Relaxed structures from a DFT study of these cases:
- tetrakis(tert-butoxo)hafnium adsorbed on a full inhibitor layer of aniline (bound by aniline + OH* → C6H6N* + H2O; 4.2 per nm²) on amorphous HfO2 with 6.7 OH per nm²
- the reaction O-H* + Hf(OtBu)4 → O-Hf(OtBu)3* + tBuOH (Hf(OtBu)4 = tetrakis(tert-butoxo)hafnium) at a full inhibitor layer of aniline (bound by aniline + OH* → C6H6N* + H2O; 4.2 per nm²) on amorphous HfO2 with 6.7 OH per nm²
- the reaction [C6H5N]H* + Hf(OtBu)4 → [C6H5N]Hf(OtBu)3* + tBuOH (Hf(OtBu)4 = tetrakis(tert-butoxo)hafnium) at a full inhibitor layer of aniline (bound by aniline + OH* → C6H6N* + H2O; 4.2 per nm²) on amorphous HfO2 with 6.7 OH per nm²
- tetrakis(tert-butoxo)hafnium adsorbed on a full inhibitor layer of aniline (bound by aniline + OH* → C6H6N* + H2O; 4.2 per nm²), less one molecule per cell, on amorphous HfO2 with 6.7 OH per nm²
- the reaction O-H* + Hf(OtBu)4 → O-Hf(OtBu)3* + tBuOH (Hf(OtBu)4 = tetrakis(tert-butoxo)hafnium) at a full inhibitor layer of aniline (bound by aniline + OH* → C6H6N* + H2O; 4.2 per nm²), less one molecule per cell, on amorphous HfO2 with 6.7 OH per nm²
- the reaction [C6H6N]* + Hf(OtBu)4 → OtBu* + [C6H6N]Hf(OtBu)3 (Hf(OtBu)4 = tetrakis(tert-butoxo)hafnium) at a full inhibitor layer of aniline (bound by aniline + OH* → C6H6N* + H2O; 4.2 per nm²), less one molecule per cell, on amorphous HfO2 with 6.7 OH per nm²

They can include metastable forms and reference structures, such as a clean host or a free molecule. Learned potentials proposed many of the starting structures, and made any amorphous part.

A slab (C40H70Hf29N4O63), relaxed in r2SCAN+rVV10 with the first 49 atoms held:
206
Lattice="11.0452 0 0 -0.3012 10.8186 0 0 0 35" pbc="T T F"
H 3.936 6.808 6
O 4.147 7.473 6.655
H 0.503 1.544 7.021
H 2.618 3.776 7.005
O 1.034 0.885 7.479
O 1.971 3.436 7.627
H 6.892 8.544 7.691
O 1.544 9.102 7.87
O 9.528 8.735 8.066
Hf 3.057 7.979 8.209
H 4.377 10.627 8.22
O 2.018 6.307 8.3
O 4.565 9.685 8.312
O 6.901 8.257 8.61
Hf -0.088 9.996 8.559
O 10.165 4.413 8.75
Hf 2.333 1.742 8.914
O 4.261 1.958 8.916
Hf 1.026 4.792 8.981
H 6.879 6.044 8.958
O 9.872 0.572 9.287
O 6.962 5.309 9.578
O 7.571 2.533 9.751
Hf 8.725 8.243 9.782
O 1.72 0.124 9.932
Hf 5.617 9.168 10.042
O 1.548 3.061 10.13
Hf 8.717 4.309 10.109
O 3.958 7.954 10.117
Hf 5.618 2.347 10.356
O 9.403 6.454 10.389
O 10.53 9.066 10.431
O 5.564 0.263 10.567
Hf 8.797 1.012 10.78
O 7.66 9.826 10.836
O 0.983 5.385 10.872
O 5.046 4.194 10.951
O 6.887 7.56 10.973
O 9.74 2.813 11.216
Hf 6.206 5.764 11.69
O 1.466 8.172 11.661
Hf 0.733 10.249 11.7
Hf -0.152 6.857 11.828
Hf 0.517 3.438 11.92
O 7.726 4.499 11.956
O 4.279 2.079 12.061
O 6.846 1.814 12.203
Hf 3.387 7.977 12.179
O 5.192 9.052 12.168
O 9.966 0.187 12.262
O 1.001 1.494 12.353
O 4.178 6.126 12.354
Hf 5.156 0.297 12.646
O 10.283 5.037 12.591
O 2.789 10.192 12.554
Hf 4.044 3.952 12.818
O 9.397 8.11 12.799
Hf 7.372 8.692 12.761
O 2.069 4.031 13.146
O 6.748 6.887 13.477
O 6.701 10.461 13.513
Hf 7.481 3.154 13.569
O 5.808 4.336 13.614
O 0.437 9.911 13.728
O 0.385 6.871 13.907
Hf 10.779 1.072 13.988
O -0.049 3.156 14.21
O 2.986 8.11 14.242
O 8.852 1.755 14.302
O 4.46 0.039 14.561
Hf 10.243 5.15 14.576
Hf 10.14 8.616 14.748
O 3.869 2.81 14.786
O 8.292 4.701 14.824
Hf 2.229 10.091 14.771
O 7.92 8.746 14.89
O 6.495 1.91 14.955
H 5.718 4.941 14.996
O 1.578 1.226 15.081
Hf 1.874 3.36 15.102
Hf 7.896 0.158 15.178
O 3.183 5.209 15.186
Hf 7.476 6.656 15.383
Hf 1.897 6.828 15.372
O 9.615 10.538 15.371
O 9.49 6.828 15.596
O 0.752 5.041 15.827
Hf 4.847 1.502 15.914
O 5.831 5.38 15.917
O 0.947 8.623 15.866
O 6.519 0.167 16.723
H 7.599 3.481 16.654
N 3.126 10.672 16.848
Hf 4.15 4.906 16.977
H 3.877 10.002 17.031
O 2.603 3.435 17.124
O 3.057 6.759 17.134
H 0.94 0.752 17.264
N 6.923 7.374 17.296
H 9.418 8.304 17.396
H 6.287 10.42 17.512
N 5.178 2.913 17.665
C 7.605 3.291 17.718
H 6.045 7.023 17.668
H 2.221 2.978 17.885
H 9.703 3.666 17.91
H 3.018 7.276 17.948
C 8.721 8.831 18.036
C 2.854 0.222 18.082
C 7.39 8.384 18.104
C 1.554 0.743 18.156
H 4.475 2.635 18.353
C 6.409 2.974 18.37
C 8.789 3.397 18.434
H 10.232 10.115 18.806
C 9.19 9.829 18.874
N 4.554 5.432 18.969
C 6.555 9.008 19.057
H 5.407 4.944 19.246
H 5.533 8.655 19.162
H 4.303 10.559 19.238
C 3.603 0.157 19.268
C 1.059 1.24 19.358
H 0.048 1.636 19.383
H 2.149 6.555 19.461
C 6.437 2.765 19.755
C 8.809 3.19 19.809
C 8.36 10.424 19.818
C 7.039 9.998 19.906
C 4.24 6.335 19.975
C 2.958 6.905 20.095
H 9.152 5.761 20.226
H 5.515 2.525 20.277
H 10.147 7.23 20.292
H 9.732 3.292 20.37
H 8.392 7.348 20.428
H 9.036 0.38 20.474
C 3.092 0.634 20.466
C 1.823 1.2 20.52
C 7.626 2.871 20.464
H 6.371 10.437 20.642
C 9.257 6.74 20.695
H 6.189 6.241 20.89
C 5.203 6.692 20.936
C 2.685 7.841 21.088
H 1.693 8.279 21.142
H 3.695 0.562 21.364
H 1.432 1.589 21.452
H 7.629 2.694 21.535
H 3.676 3.72 21.521
C 4.912 7.6 21.938
C 3.656 8.2 22.014
H 10.512 4.782 22.165
C 9.352 6.604 22.207
H 10.036 1.702 22.273
H 0.455 6.249 22.27
H 3.252 5.214 22.368
C 3.324 4.131 22.47
H 10.26 8.553 22.5
C 10.574 5.779 22.607
H 8.493 8.543 22.587
H 2.326 3.733 22.671
O 8.18 5.94 22.669
H 5.683 7.845 22.662
H 3.434 8.921 22.792
H 7.893 0.554 22.921
H 4.84 1.825 22.866
C 9.394 7.986 22.851
C 10.335 1.713 23.324
O 5.569 4.27 23.282
H 10.903 0.802 23.529
H -0.064 2.578 23.491
C 4.28 3.772 23.602
H 10.62 5.67 23.696
C 4.388 2.257 23.762
Hf 7.387 4.621 23.839
H 3.407 1.802 23.918
O 8.399 2.984 23.878
H 9.453 7.9 23.939
C 8.182 0.607 23.973
C 9.099 1.803 24.215
H 8.383 10.492 24.236
H 7.277 0.697 24.578
H 5.025 2.01 24.615
H 3.784 5.504 24.784
C 3.817 4.419 24.904
H 7.272 7.911 25.071
H 2.82 4.071 25.181
O 7.35 5.328 25.625
H 5.674 7.372 25.618
C 9.498 1.884 25.685
H 4.509 4.179 25.714
H 10.128 2.76 25.854
C 6.691 7.603 25.943
H 10.049 0.992 25.991
H 9.354 6.963 26.149
H 8.609 1.976 26.311
C 7.323 6.371 26.586
H 6.65 8.438 26.646
C 8.759 6.657 27.013
H 9.209 5.76 27.441
H 5.473 5.679 27.456
C 6.494 5.895 27.773
H 8.796 7.455 27.757
H 6.927 4.985 28.191
H 6.461 6.656 28.555

A slab (C40H70Hf29N4O63), relaxed in r2SCAN+rVV10 with the first 49 atoms held:
206
Lattice="11.0452 0 0 -0.3012 10.8186 0 0 0 35" pbc="T T F"
H 3.936 6.808 6
O 4.147 7.473 6.655
H 0.503 1.544 7.021
H 2.618 3.776 7.005
O 1.034 0.885 7.479
O 1.971 3.436 7.627
H 6.892 8.544 7.691
O 1.544 9.102 7.87
O 9.528 8.735 8.066
Hf 3.057 7.979 8.209
H 4.377 10.627 8.22
O 2.018 6.307 8.3
O 4.565 9.685 8.311
O 6.901 8.257 8.61
Hf -0.088 9.996 8.559
O 10.165 4.413 8.75
Hf 2.333 1.742 8.914
O 4.261 1.958 8.916
Hf 1.026 4.792 8.981
H 6.879 6.044 8.958
O 9.872 0.572 9.287
O 6.962 5.309 9.578
O 7.571 2.533 9.751
Hf 8.725 8.243 9.782
O 1.72 0.124 9.932
Hf 5.617 9.168 10.042
O 1.548 3.061 10.13
Hf 8.717 4.309 10.109
O 3.958 7.954 10.117
Hf 5.618 2.347 10.356
O 9.403 6.454 10.389
O 10.53 9.066 10.431
O 5.564 0.263 10.567
Hf 8.797 1.012 10.78
O 7.66 9.826 10.836
O 0.983 5.385 10.872
O 5.046 4.194 10.951
O 6.887 7.56 10.973
O 9.74 2.813 11.216
Hf 6.206 5.764 11.69
O 1.466 8.172 11.661
Hf 0.733 10.249 11.7
Hf -0.152 6.857 11.828
Hf 0.517 3.438 11.92
O 7.726 4.499 11.956
O 4.279 2.079 12.061
O 6.846 1.814 12.203
Hf 3.387 7.977 12.179
O 5.192 9.052 12.168
O 9.969 0.19 12.262
O 1.004 1.496 12.356
O 4.177 6.126 12.354
Hf 5.16 0.297 12.644
O 10.281 5.036 12.588
O 2.787 10.191 12.553
Hf 4.042 3.952 12.816
O 9.398 8.111 12.799
Hf 7.373 8.687 12.761
O 2.068 4.036 13.153
O 6.749 6.884 13.476
O 6.702 10.458 13.509
Hf 7.479 3.156 13.566
O 5.805 4.334 13.615
O 0.437 9.912 13.73
O 0.388 6.871 13.904
Hf 10.78 1.074 13.99
O -0.048 3.156 14.213
O 2.982 8.111 14.246
O 8.852 1.759 14.3
O 4.456 0.039 14.556
Hf 10.242 5.146 14.572
O 3.862 2.814 14.792
O 8.291 4.698 14.827
Hf 10.136 8.619 14.751
Hf 2.229 10.088 14.77
O 6.487 1.903 14.941
O 7.919 8.743 14.892
H 5.707 4.954 14.998
O 1.578 1.228 15.09
Hf 1.874 3.364 15.111
Hf 7.896 0.159 15.171
O 3.187 5.223 15.2
Hf 7.482 6.648 15.387
Hf 1.888 6.83 15.376
O 9.612 10.54 15.369
O 9.495 6.823 15.583
O 0.748 5.044 15.826
Hf 4.845 1.5 15.907
O 5.824 5.392 15.917
O 0.941 8.624 15.871
H 7.563 3.387 16.603
O 6.524 0.161 16.717
N 3.14 10.661 16.846
Hf 4.145 4.928 16.989
H 3.9 10.001 17.028
O 2.588 3.47 17.14
O 3.029 6.76 17.159
H 0.954 0.71 17.29
N 7.006 7.343 17.329
H 9.544 8.132 17.424
H 6.324 10.432 17.517
N 5.15 2.92 17.659
C 7.583 3.208 17.668
H 6.125 7.021 17.719
H 9.7 3.467 17.807
H 2.183 3.046 17.907
H 3.045 7.329 17.934
C 8.874 8.728 18.031
C 2.898 0.256 18.078
C 7.519 8.358 18.105
C 1.591 0.757 18.164
H 4.448 2.638 18.346
C 6.39 2.949 18.347
C 8.784 3.264 18.357
H 10.442 9.985 18.73
C 9.387 9.752 18.809
H 10.761 5.251 18.899
N 4.69 5.493 18.943
H 0.321 6.907 18.993
C 6.713 9.072 19.021
H 5.47 4.862 19.138
H 5.676 8.776 19.144
C 3.686 0.276 19.24
H 4.395 10.698 19.203
C 1.122 1.311 19.35
H 0.106 1.687 19.391
C 0.31 5.939 19.503
H 1.33 5.552 19.564
H 2.71 7.246 19.647
C 6.434 2.77 19.736
C 8.824 3.086 19.736
C 8.578 10.455 19.695
C 7.239 10.093 19.802
C 4.692 6.428 19.967
H 8.75 5.765 20.173
C 3.64 7.33 20.195
H 9.279 0.446 20.291
H 5.508 2.586 20.275
H 9.754 3.169 20.279
C 3.205 0.817 20.424
C 7.641 2.843 20.42
C 1.924 1.357 20.487
H 9.156 7.465 20.455
H 6.589 10.611 20.499
H 6.61 5.794 20.698
C 9.286 6.449 20.833
C 5.794 6.494 20.843
C 10.759 6.069 20.902
C 3.717 8.275 21.215
H 3.843 0.817 21.302
H 0.466 8.073 21.273
H 1.539 1.773 21.41
H 2.882 8.95 21.363
H 7.661 2.707 21.497
O 10.871 4.797 21.54
H 3.3 3.574 21.722
C 0.479 7.085 21.741
H 8.849 6.39 21.834
H 1.516 6.771 21.869
C 5.859 7.431 21.855
C 4.824 8.344 22.047
H 10.386 10.421 21.953
H 3.335 5.258 22.271
H 8.322 0.378 22.459
C 3.666 4.245 22.504
H 4.759 4.241 22.483
H 6.737 7.464 22.491
H 0.015 7.173 22.728
H 4.877 9.083 22.838
O 10.336 2.048 22.886
C 10.622 10.547 23.011
H 0.641 10.774 23.105
Hf -0.086 3.867 23.223
C 8.598 0.526 23.504
H 3.217 1.696 23.459
H 10.424 9.602 23.521
C 10.085 0.85 23.615
O 1.728 3.813 23.841
H 8.004 1.347 23.912
C 3.146 3.813 23.87
H 8.055 10.432 24.054
H 4.695 2.329 24.211
C 3.604 2.396 24.203
H 8.049 6.671 24.394
O 9.85 4.746 24.522
H 3.234 5.799 24.704
H 9.652 7.369 24.682
C 3.594 4.797 24.946
H 4.683 4.83 25.012
C 10.474 1.071 25.076
H 0.487 1.341 25.147
C 8.834 6.81 25.14
H 3.229 2.097 25.184
H 9.876 1.878 25.508
H 7.413 4.485 25.454
C 9.333 5.454 25.63
H 10.312 0.169 25.67
H 3.191 4.504 25.917
H 8.428 7.399 25.965
C 8.179 4.645 26.216
H 0.238 6.178 26.209
H 8.534 3.672 26.56
C 10.452 5.625 26.652
H 10.823 4.648 26.969
H 7.726 5.167 27.061
H 10.102 6.168 27.533

A slab (C24H34Hf28N4O59), relaxed in r2SCAN+rVV10 with the first 49 atoms held:
149
Lattice="11.0452 0 0 -0.3012 10.8186 0 0 0 30" pbc="T T F"
H 3.936 6.808 6
O 4.147 7.473 6.655
H 0.503 1.544 7.021
H 2.618 3.776 7.005
O 1.034 0.885 7.479
O 1.971 3.436 7.627
H 6.892 8.544 7.691
O 1.544 9.102 7.87
O 9.528 8.735 8.066
Hf 3.057 7.979 8.209
H 4.377 10.627 8.22
O 2.018 6.307 8.3
O 4.565 9.685 8.312
O 6.901 8.257 8.61
Hf -0.088 9.996 8.559
O 10.165 4.413 8.75
Hf 2.333 1.742 8.914
O 4.261 1.958 8.916
Hf 1.026 4.792 8.981
H 6.879 6.044 8.958
O 9.872 0.572 9.287
O 6.962 5.309 9.578
O 7.571 2.533 9.751
Hf 8.725 8.243 9.782
O 1.72 0.124 9.932
Hf 5.617 9.168 10.042
O 1.548 3.061 10.13
Hf 8.717 4.309 10.109
O 3.958 7.954 10.117
Hf 5.618 2.347 10.356
O 9.403 6.454 10.389
O 10.53 9.066 10.431
O 5.564 0.263 10.567
Hf 8.797 1.012 10.78
O 7.66 9.826 10.836
O 0.983 5.385 10.872
O 5.046 4.194 10.951
O 6.887 7.56 10.973
O 9.74 2.813 11.216
Hf 6.206 5.764 11.69
O 1.466 8.172 11.661
Hf 0.733 10.249 11.7
Hf -0.152 6.857 11.828
Hf 0.517 3.438 11.92
O 7.726 4.499 11.956
O 4.279 2.079 12.061
O 6.846 1.814 12.203
Hf 3.387 7.977 12.179
O 5.192 9.052 12.168
O 9.966 0.186 12.263
O 1 1.493 12.351
O 4.178 6.126 12.354
Hf 5.156 0.297 12.646
O 10.284 5.037 12.592
O 2.79 10.193 12.554
Hf 4.044 3.953 12.818
O 9.398 8.109 12.803
Hf 7.373 8.689 12.761
O 2.07 4.025 13.146
O 6.749 6.887 13.478
O 6.701 10.459 13.511
Hf 7.481 3.155 13.567
O 5.81 4.337 13.611
O 0.437 9.911 13.729
O 0.386 6.869 13.907
Hf 10.778 1.071 13.986
O -0.05 3.155 14.208
O 2.987 8.111 14.242
O 8.853 1.756 14.3
O 4.46 0.042 14.564
Hf 10.245 5.149 14.577
O 3.874 2.816 14.79
O 8.293 4.707 14.82
Hf 10.141 8.617 14.753
Hf 2.231 10.091 14.773
O 7.919 8.745 14.895
O 6.495 1.91 14.954
H 5.718 4.951 14.985
O 1.58 1.226 15.076
Hf 1.874 3.356 15.099
Hf 7.896 0.16 15.174
O 3.184 5.212 15.175
Hf 7.481 6.66 15.39
Hf 1.898 6.827 15.369
O 9.614 10.539 15.374
O 9.496 6.828 15.601
O 0.754 5.035 15.828
Hf 4.85 1.504 15.917
O 5.829 5.39 15.907
O 0.947 8.623 15.866
H 7.613 3.476 16.616
O 6.524 0.164 16.72
N 3.12 10.676 16.854
Hf 4.151 4.903 16.963
O 2.62 3.42 17.117
O 3.051 6.752 17.132
H 3.87 10.008 17.052
H 0.911 0.7 17.249
N 6.934 7.354 17.315
H 9.453 8.208 17.5
H 6.294 10.417 17.51
N 5.209 2.922 17.66
C 7.625 3.348 17.688
H 6.032 7.037 17.658
H 2.216 3.001 17.887
H 9.706 3.818 17.857
H 2.982 7.241 17.962
C 2.843 0.255 18.076
C 1.53 0.745 18.136
C 7.402 8.357 18.132
C 8.749 8.763 18.108
H 4.513 2.65 18.357
C 6.438 3.033 18.357
C 8.802 3.547 18.396
C 9.205 9.789 18.92
H 10.254 10.055 18.877
N 4.514 5.413 18.97
C 6.549 9.027 19.039
H 5.517 8.698 19.12
H 4.306 10.681 19.244
C 3.597 0.258 19.261
C 1.031 1.292 19.314
H 0.013 1.669 19.326
H 5.394 4.98 19.253
H 2.03 6.334 19.424
C 6.476 2.894 19.751
C 8.829 3.43 19.783
C 8.349 10.452 19.795
C 7.021 10.047 19.857
C 4.122 6.294 19.966
C 2.796 6.76 20.064
H 5.562 2.648 20.283
H 9.745 3.61 20.333
H 9.011 0.44 20.42
C 3.084 0.786 20.438
C 1.803 1.328 20.471
C 7.659 3.094 20.452
H 6.338 10.531 20.549
H 6.069 6.401 20.872
C 5.044 6.757 20.923
C 2.44 7.703 21.022
H 1.415 8.056 21.061
H 3.693 0.772 21.335
H 1.407 1.752 21.386
H 7.66 2.994 21.532
C 4.673 7.677 21.888
C 3.374 8.177 21.935
H 5.414 8.019 22.603
H 3.09 8.906 22.683

A slab (C40H70Hf29N4O63), relaxed in r2SCAN+rVV10 with the first 49 atoms held:
206
Lattice="11.0452 0 0 -0.3012 10.8186 0 0 0 35" pbc="T T F"
H 3.936 6.808 6
O 4.147 7.473 6.655
H 0.503 1.544 7.021
H 2.618 3.776 7.005
O 1.034 0.885 7.479
O 1.971 3.436 7.627
H 6.892 8.544 7.691
O 1.544 9.102 7.869
O 9.528 8.735 8.066
Hf 3.057 7.979 8.209
H 4.377 10.627 8.22
O 2.018 6.307 8.3
O 4.565 9.685 8.311
O 6.901 8.257 8.61
Hf -0.088 9.996 8.559
O 10.165 4.413 8.75
Hf 2.333 1.742 8.914
O 4.261 1.958 8.916
Hf 1.026 4.792 8.981
H 6.879 6.044 8.958
O 9.872 0.572 9.287
O 6.962 5.309 9.578
O 7.571 2.533 9.751
Hf 8.725 8.243 9.782
O 1.72 0.124 9.932
Hf 5.617 9.168 10.042
O 1.548 3.061 10.13
Hf 8.717 4.309 10.109
O 3.958 7.954 10.117
Hf 5.618 2.347 10.356
O 9.403 6.454 10.389
O 10.53 9.066 10.431
O 5.564 0.263 10.567
Hf 8.797 1.012 10.78
O 7.66 9.826 10.836
O 0.983 5.385 10.872
O 5.046 4.194 10.951
O 6.887 7.56 10.973
O 9.74 2.813 11.216
Hf 6.206 5.764 11.69
O 1.466 8.172 11.661
Hf 0.733 10.249 11.7
Hf -0.152 6.857 11.828
Hf 0.517 3.438 11.92
O 7.726 4.499 11.956
O 4.279 2.079 12.061
O 6.846 1.814 12.203
Hf 3.387 7.977 12.179
O 5.192 9.052 12.168
O 9.971 0.183 12.245
O 1.013 1.503 12.372
O 4.142 6.129 12.369
O 10.289 5.043 12.607
O 2.786 10.166 12.566
Hf 5.177 0.318 12.659
Hf 4.032 3.949 12.766
O 9.383 8.103 12.757
Hf 7.351 8.701 12.77
O 2.059 4.103 13.2
O 6.722 6.896 13.472
Hf 7.423 3.172 13.601
O 5.786 4.389 13.555
O 6.653 10.466 13.56
O 0.426 9.893 13.725
O 0.379 6.897 13.928
Hf 10.703 1.045 13.974
O 10.957 3.122 14.201
O 8.784 1.72 14.313
O 3 8.106 14.302
O 4.361 0.257 14.524
Hf 10.298 5.149 14.576
O 3.839 3.055 14.721
Hf 10.084 8.581 14.7
Hf 2.237 10.12 14.733
O 8.333 4.659 14.814
O 7.93 8.754 14.829
O 6.394 2 14.968
O 1.523 1.18 15.093
Hf 1.851 3.2 15.079
Hf 7.853 0.142 15.231
H 5.554 4.858 15.335
O 9.595 10.529 15.338
Hf 7.396 6.551 15.366
Hf 1.882 6.962 15.523
O 9.452 6.797 15.559
O 0.989 4.999 15.683
O 0.91 8.629 15.923
Hf 4.741 1.672 15.979
O 5.799 5.364 16.136
H 7.598 3.235 16.537
O 6.372 0.208 16.673
H 3.949 10.034 16.848
N 3.145 10.662 16.773
O 3.084 6.265 16.93
O 2.854 3.08 16.986
H 9.302 8.893 17.056
N 6.947 7.561 17.151
H 1.054 0.844 17.469
H 9.836 3.484 17.518
H 6.149 10.545 17.513
C 7.73 3.104 17.598
H 0.154 6.17 17.624
H 6.118 7.144 17.571
H 2.397 2.675 17.745
C 8.605 9.237 17.802
N 5.315 2.777 17.853
Hf 4.148 4.847 17.89
H 9.855 7.246 18.041
C 7.373 8.578 17.957
C 2.972 0.092 18.072
C 8.988 3.262 18.164
C 1.732 0.701 18.304
C 6.617 2.843 18.402
C 10.522 6.482 18.424
H 1.86 7.942 18.523
H 10.002 10.671 18.537
H 4.71 2.394 18.588
H 6.606 5.438 18.603
H 9.925 5.615 18.708
C 9.031 10.218 18.69
H 0.512 9.009 18.922
N 5.699 5.705 18.978
C 6.565 9.03 19.024
H 4.444 10.155 19.006
H 1.65 5.596 19.226
H 5.609 8.546 19.171
C 3.496 10.648 19.171
C 1.123 8.186 19.292
C 9.168 3.178 19.54
O 3.204 4.588 19.55
C 1.386 1.109 19.59
C 0.258 6.986 19.615
H 0.44 1.611 19.752
C 6.808 2.719 19.779
C 8.252 10.582 19.775
C 7.003 9.985 19.925
H 10.142 3.356 19.985
O 1.135 5.887 20
C 5.866 6.271 20.218
H 1.65 8.522 20.187
C 8.063 2.894 20.336
C 3.43 0.208 20.45
H 5.946 2.538 20.414
H 7.932 5.727 20.354
H 3.867 7.086 20.352
H 8.902 0.5 20.482
H 9.654 8.013 20.512
C 2.236 0.882 20.666
C 7.126 6.266 20.842
C 10.385 7.248 20.779
H 6.363 10.261 20.757
C 4.825 6.971 20.858
H 9.858 6.333 21.035
H 3.79 10.804 21.279
H 8.173 2.813 21.409
H 1.973 1.243 21.647
Hf 2.476 4.897 21.553
H -0.092 7.573 21.645
H 10.246 1.8 21.669
O 1.077 3.587 21.92
H 9.542 4.3 22.01
C 7.349 6.945 22.024
C 5.074 7.67 22.031
H 4.953 1.769 22.196
H 6.407 3.898 22.167
H 2.63 8.924 22.433
H 8.333 6.921 22.479
H 4.278 8.245 22.476
O 3.882 4.146 22.636
C 6.325 7.664 22.631
H 0.893 9.013 22.634
C 10.605 1.877 22.694
O 1.93 6.408 22.677
H 0.299 1.09 22.857
C 0.147 3.263 22.955
C 10.086 4.313 22.953
H 10.526 5.299 23.074
C 4.667 1.973 23.228
C 6.187 3.959 23.23
C 1.826 8.784 23.152
H 3.641 1.628 23.373
H 9.765 1.69 23.367
C 4.772 3.47 23.504
H 6.289 5.004 23.525
H 6.499 8.214 23.548
C 1.806 7.36 23.725
H 6.916 3.363 23.784
H 9.374 4.143 23.764
H 10.673 7.322 23.792
H 5.324 1.404 23.89
H 1.948 9.516 23.954
H 3.91 7.148 24.249
H 1.648 2.494 24.296
C 0.866 3.255 24.299
H 1.331 4.224 24.486
C 0.477 7.182 24.464
C 2.935 7.142 24.733
H 0.406 6.194 24.919
C 4.424 3.765 24.961
H 0.17 3.035 25.112
H 3.408 3.456 25.2
H 4.525 4.831 25.159
H 2.805 6.171 25.211
H 0.401 7.928 25.258
H 2.917 7.91 25.509
H 5.111 3.23 25.621
